Relaxed point defects in AgInTe2 (I-42d)

Each is one defect in a periodic cell, named by the atoms that it adds and removes. Nearby atoms may have rearranged, and its site needn't be the most stable one. Unless it was free, the lattice is the bulk crystal's, which may come from another functional.

Ag in place of one In atom (Ag13In11Te24, charge -1, atomic moments summing to 0.7 μB), relaxed in r2SCAN:
48
Lattice="3.2582 -9.7746 -6.4218 3.2582 9.7746 -6.4218 9.7746 -3.2582 6.4218" pbc="T T T"
Ag 6.508 0.006 -12.8
Ag 6.58 -3.274 -9.634
In 9.742 -0.075 -9.614
Ag 6.451 3.255 -9.634
Te 4.891 -4.854 -8.027
Te 8.078 -1.614 -8.027
Te 4.947 1.62 -8.009
Ag 9.709 -3.231 -6.476
Ag 3.307 3.225 -6.458
In 6.53 -6.524 -6.423
Ag 3.276 -3.235 -6.392
Ag 6.511 -0.007 -6.394
In 12.998 -0.002 -6.421
Ag 9.771 3.216 -6.373
In 6.532 6.484 -6.416
Te 4.876 -8.133 -4.8
Te 8.146 -4.862 -4.814
Te 14.681 -4.889 -4.779
Te 4.878 -1.616 -4.846
Te 11.343 -1.639 -4.831
Te 8.151 1.601 -4.847
Te 4.896 4.845 -4.81
Ag 9.758 -6.5 -3.215
In 6.422 -3.23 -3.23
In 13.058 -3.184 -3.174
Ag 3.265 -0.069 -3.222
Ag 9.761 0.042 -3.233
In 6.612 3.21 -3.226
In 13.04 3.254 -3.192
Te 11.401 -11.422 -1.601
Te 8.134 -8.133 -1.631
Te 4.89 -4.953 -1.596
Te 11.408 -4.903 -1.62
Te 1.621 -1.614 -1.568
Te 8.155 -1.63 -1.631
Te 4.88 1.615 -1.638
Te 11.404 1.599 -1.587
Te 8.149 4.936 -1.586
In 9.783 -3.257 0
Ag 6.531 0.005 -0.047
In 9.781 3.28 0.021
Te 11.406 -8.135 1.582
Te 8.137 -4.893 1.607
Te 4.928 -1.625 1.576
Te 11.442 -1.627 1.61
Te 8.117 1.628 1.603
Ag 6.517 -3.257 3.2
In 9.784 0.006 3.218

In in place of one Te atom (Ag12In13Te23, charge +1), relaxed in r2SCAN:
48
Lattice="3.2582 -9.7746 -6.4218 3.2582 9.7746 -6.4218 9.7746 -3.2582 6.4218" pbc="T T T"
Ag 6.667 -3.156 -9.732
In 9.536 -0.099 -9.53
Ag 6.323 3.405 -9.506
Te 4.909 -4.695 -8.205
Te 4.964 1.556 -8.032
Te 8.166 -1.835 -7.829
In 6.258 -6.465 -6.507
Ag 3.32 -3.222 -6.476
Ag 3.323 3.224 -6.455
In 12.991 0.017 -6.389
Ag 9.889 -3.425 -6.312
In 6.572 -0.073 -6.339
In 4.683 -8.17 -4.819
Te 8.088 -4.987 -4.85
Te 14.686 -4.876 -4.819
Te 4.836 -1.625 -4.77
Te 11.376 -1.637 -4.783
Te 8.19 1.651 -4.812
Te 4.904 4.864 -4.848
In 6.564 -3.259 -3.251
Ag 9.744 -6.512 -3.22
In 13.012 -3.277 -3.202
Ag 9.766 0.018 -3.199
Ag 3.306 0.091 -3.203
In 6.514 3.241 -3.185
Te 8.133 -8.204 -1.675
Te 11.454 -11.293 -1.626
Te 4.949 -4.943 -1.633
Te 11.371 -4.913 -1.613
Te 1.73 -1.56 -1.561
Te 8.124 -1.581 -1.604
Te 11.471 1.591 -1.63
Te 8.211 4.905 -1.644
Te 4.852 1.671 -1.541
Ag 12.828 6.395 -0.199
Ag 6.602 -6.572 -0.031
In 3.341 -3.286 0.038
In 9.774 -3.226 -0.013
Ag 6.463 -0.027 -0.003
In 9.799 3.222 -0.045
Te 11.459 -8.089 1.549
Te 8.096 1.651 1.55
Te 8.147 -4.881 1.601
Te 11.453 -1.612 1.577
Te 4.876 -1.585 1.68
In 9.83 0.104 3.123
Ag 6.588 -3.217 3.214
In 9.819 -6.456 3.253

In in place of one Te atom (Ag12In13Te23, charge +3), relaxed in r2SCAN:
48
Lattice="3.2582 -9.7746 -6.4218 3.2582 9.7746 -6.4218 9.7746 -3.2582 6.4218" pbc="T T T"
In 7.078 0.958 -10.527
Ag 6.554 -3.371 -9.61
In 9.961 -0.311 -9.372
Ag 6.192 3.503 -9.375
Te 4.761 -4.808 -8.023
Te 4.892 1.506 -8.031
Te 8.099 -1.773 -7.933
In 6.945 -5.992 -6.887
Ag 9.854 -3.348 -6.359
Ag 3.237 -3.146 -6.374
In 13.038 -0.004 -6.389
Ag 3.287 3.276 -6.449
In 6.497 6.476 -6.417
In 6.552 -0.036 -6.293
Te 4.816 -1.591 -4.751
Te 11.367 -1.613 -4.81
Te 8.266 1.614 -4.842
Te 4.892 4.834 -4.82
Te 14.649 -4.978 -4.717
Te 8.204 -4.876 -4.717
In 6.63 3.242 -3.271
Ag 9.82 -6.596 -3.216
In 12.903 -3.327 -3.222
In 6.474 -3.216 -3.195
Ag 9.766 -0.019 -3.167
Ag 3.212 0.062 -3.179
Te 4.931 1.632 -1.651
Te 11.425 -11.368 -1.617
Te 8.153 -8.136 -1.618
Te 4.906 -4.938 -1.6
Te 11.326 -4.941 -1.588
Te 1.648 -1.568 -1.555
Te 8.111 -1.585 -1.599
Te 11.449 1.586 -1.644
Te 8.189 4.929 -1.634
Ag 12.72 6.286 -0.152
In 9.778 3.201 -0.081
Ag 6.572 -6.518 -0.013
In 9.727 -3.244 -0.005
Ag 6.545 0.045 -0.002
Te 4.922 -1.614 1.544
Te 11.473 -1.649 1.531
Te 11.426 -8.092 1.572
Te 8.101 -4.869 1.611
Te 8.157 1.625 1.589
In 9.832 -0.04 3.118
In 9.768 -6.457 3.228
Ag 6.539 -3.209 3.195

In in place of one Ag atom (Ag11In13Te24, charge +2), loosely relaxed in r2SCAN:
48
Lattice="3.2582 -9.7746 -6.4218 3.2582 9.7746 -6.4218 9.7746 -3.2582 6.4218" pbc="T T T"
In 6.522 0 -12.833
Ag 6.561 -3.265 -9.618
In 9.796 -0.087 -9.576
Ag 6.465 3.283 -9.633
Te 4.87 -4.831 -8.036
Te 8.123 -1.668 -7.99
Te 4.905 1.665 -8.017
In 6.569 -6.467 -6.517
Ag 9.749 -3.294 -6.395
Ag 3.259 -3.228 -6.419
In 6.502 0.002 -6.39
In 12.979 0.034 -6.351
Ag 3.276 3.251 -6.414
In 6.572 6.459 -6.35
Te 4.89 -8.117 -4.799
Te 8.145 -4.911 -4.797
Te 14.66 -4.904 -4.804
Te 4.838 -1.622 -4.802
Te 11.341 -1.638 -4.818
Te 8.176 1.636 -4.832
Te 4.852 4.88 -4.808
In 12.936 3.237 -3.265
Ag 9.773 -6.512 -3.207
In 6.51 -3.238 -3.217
In 12.995 -3.178 -3.163
Ag 3.261 0.031 -3.208
Ag 9.747 0.005 -3.218
In 6.526 3.242 -3.23
Ag 9.755 6.473 -3.222
Te 11.394 -11.408 -1.629
Te 8.149 -8.129 -1.625
Te 4.875 -4.911 -1.631
Te 11.412 -4.916 -1.63
Te 1.64 -1.632 -1.619
Te 8.14 -1.599 -1.613
Te 4.906 1.59 -1.612
Te 11.409 1.569 -1.613
Te 8.12 4.92 -1.607
In 9.731 3.21 -0.086
Ag 6.506 -6.523 -0.022
In 9.774 -3.259 -0.041
Ag 6.552 0.017 0.002
Te 11.426 -8.11 1.597
Te 8.099 -4.871 1.563
Te 11.447 -1.656 1.572
Te 4.945 -1.612 1.603
Te 8.132 1.64 1.623
In 9.866 0.024 3.139

One Ag vacancy (Ag31In32Te64, charge -1), relaxed in r2SCAN:
127
Lattice="0 -13.0328 -12.8436 -13.0328 0 -12.8436 13.0328 0 -12.8436" pbc="T T T"
Te -1.625 -11.398 -33.748
Ag -3.24 -9.803 -32.139
Te -4.871 -11.406 -30.506
Te 1.646 -11.411 -30.513
Te -1.648 -8.155 -30.509
Ag 3.258 -13.031 -28.915
In -6.535 -9.799 -28.884
In 0.007 -9.78 -28.904
Te -8.186 -11.437 -27.29
Te -1.631 -11.426 -27.294
Te 4.896 -11.431 -27.293
Te -4.888 -8.131 -27.296
Te 1.624 -8.122 -27.287
Te -1.635 -4.903 -27.301
In -9.825 -9.805 -25.652
In -3.256 -9.774 -25.684
In 3.262 -9.779 -25.697
Ag -0.002 -6.488 -25.698
In -3.207 -3.232 -25.651
Te -11.482 -11.557 -24.237
Te -1.548 -1.48 -24.238
Te -4.913 -11.413 -24.086
Te 1.606 -11.403 -24.079
Te 8.139 -11.398 -24.072
Te -8.135 -8.154 -24.091
Te -1.606 -8.142 -24.078
Te 4.902 -8.143 -24.079
Te -4.901 -4.881 -24.091
Te 1.597 -4.85 -24.088
Ag -12.948 -9.895 -22.589
Ag -0.078 -3.149 -22.594
In -9.796 -12.986 -22.524
Ag -6.517 -9.773 -22.496
Ag -0.003 -9.776 -22.477
Ag 6.518 -9.777 -22.489
In -9.776 -6.532 -22.476
In -3.258 -6.503 -22.477
In 3.236 -6.498 -22.497
In -3.233 -0.052 -22.524
Te -8.144 -11.379 -20.872
Te -1.626 -11.388 -20.856
Te 4.883 -11.383 -20.863
Te -11.423 -8.201 -20.901
Te -4.882 -8.167 -20.869
Te 1.626 -8.16 -20.865
Te 8.155 -8.174 -20.872
Te -8.152 -4.869 -20.868
Te 4.883 -4.868 -20.872
Te -1.61 -4.835 -20.904
Te -4.89 -1.654 -20.874
Te 1.632 -1.644 -20.907
In -6.506 -13.02 -19.261
Ag -9.779 -9.77 -19.284
Ag -3.262 -9.779 -19.262
Ag 3.238 -9.787 -19.26
In -13.017 -6.528 -19.271
In -6.517 -6.519 -19.266
In -0.017 -6.509 -19.271
In 6.52 -6.519 -19.27
Ag -9.772 -3.258 -19.262
Ag -3.256 -3.265 -19.289
Ag 3.25 -3.239 -19.296
In -6.528 -0.016 -19.26
In 0.003 -0.006 -19.3
Te -8.163 -8.151 -17.653
Te 4.866 -8.151 -17.656
Te -4.871 -4.884 -17.656
Te 1.647 -4.881 -17.667
Te 8.17 -4.881 -17.659
Te -1.647 -1.629 -17.669
Te 4.87 -1.628 -17.661
Te -4.832 -11.427 -17.622
Te 1.642 -11.403 -17.626
Te -1.652 -8.149 -17.646
Te -11.387 -4.884 -17.648
Te -8.204 -1.609 -17.622
In -6.497 -9.777 -16.057
Ag -9.773 -6.512 -16.062
Ag -3.26 -6.519 -16.058
Ag 3.251 -6.52 -16.071
Ag 9.778 -6.516 -16.071
In -6.536 -3.261 -16.059
In -0.006 -3.259 -16.059
Ag -3.259 -0.005 -16.074
Ag -3.143 -12.952 -15.959
In -0.049 -9.81 -16.006
In -12.988 -3.227 -16.003
In 6.535 -3.239 -16.041
Ag -9.897 -0.087 -15.962
Te 1.633 -8.138 -14.458
Te 4.885 -4.905 -14.456
Te -4.895 -1.608 -14.451
Te -4.871 -8.143 -14.434
Te -8.164 -4.889 -14.434
Te -1.622 -4.916 -14.439
Te 1.63 -1.611 -14.448
Te 8.182 -1.602 -14.444
Te -1.457 -11.509 -14.288
Te -11.581 -1.523 -14.283
In -3.214 -9.84 -12.892
Ag -6.517 -6.515 -12.857
Ag 6.514 -6.517 -12.86
In -3.262 -3.259 -12.854
In -9.821 -3.193 -12.891
Ag -6.549 -0.004 -12.861
Ag -0.001 -0.001 -12.856
Ag 6.555 0 -12.854
Ag 0.002 -6.557 -12.85
In 3.257 -3.263 -12.838
Te -1.596 -8.192 -11.24
Te -4.904 -4.891 -11.233
Te 1.603 -4.895 -11.235
Te -8.138 -1.635 -11.234
Te -1.609 -1.632 -11.237
Te 4.911 -1.621 -11.241
In -3.236 -6.54 -9.654
Ag 6.517 -3.262 -9.65
Ag -6.52 -3.255 -9.646
Ag 0.003 -3.259 -9.635
In -3.256 0.001 -9.63
In 3.252 -0.006 -9.628
Te -1.627 -4.876 -8.024
Te -4.884 -1.653 -8.02
Te 1.624 -1.649 -8.012
Ag -3.231 -3.245 -6.418
In 0 -0.001 -6.387
Te -1.645 -1.63 -4.779
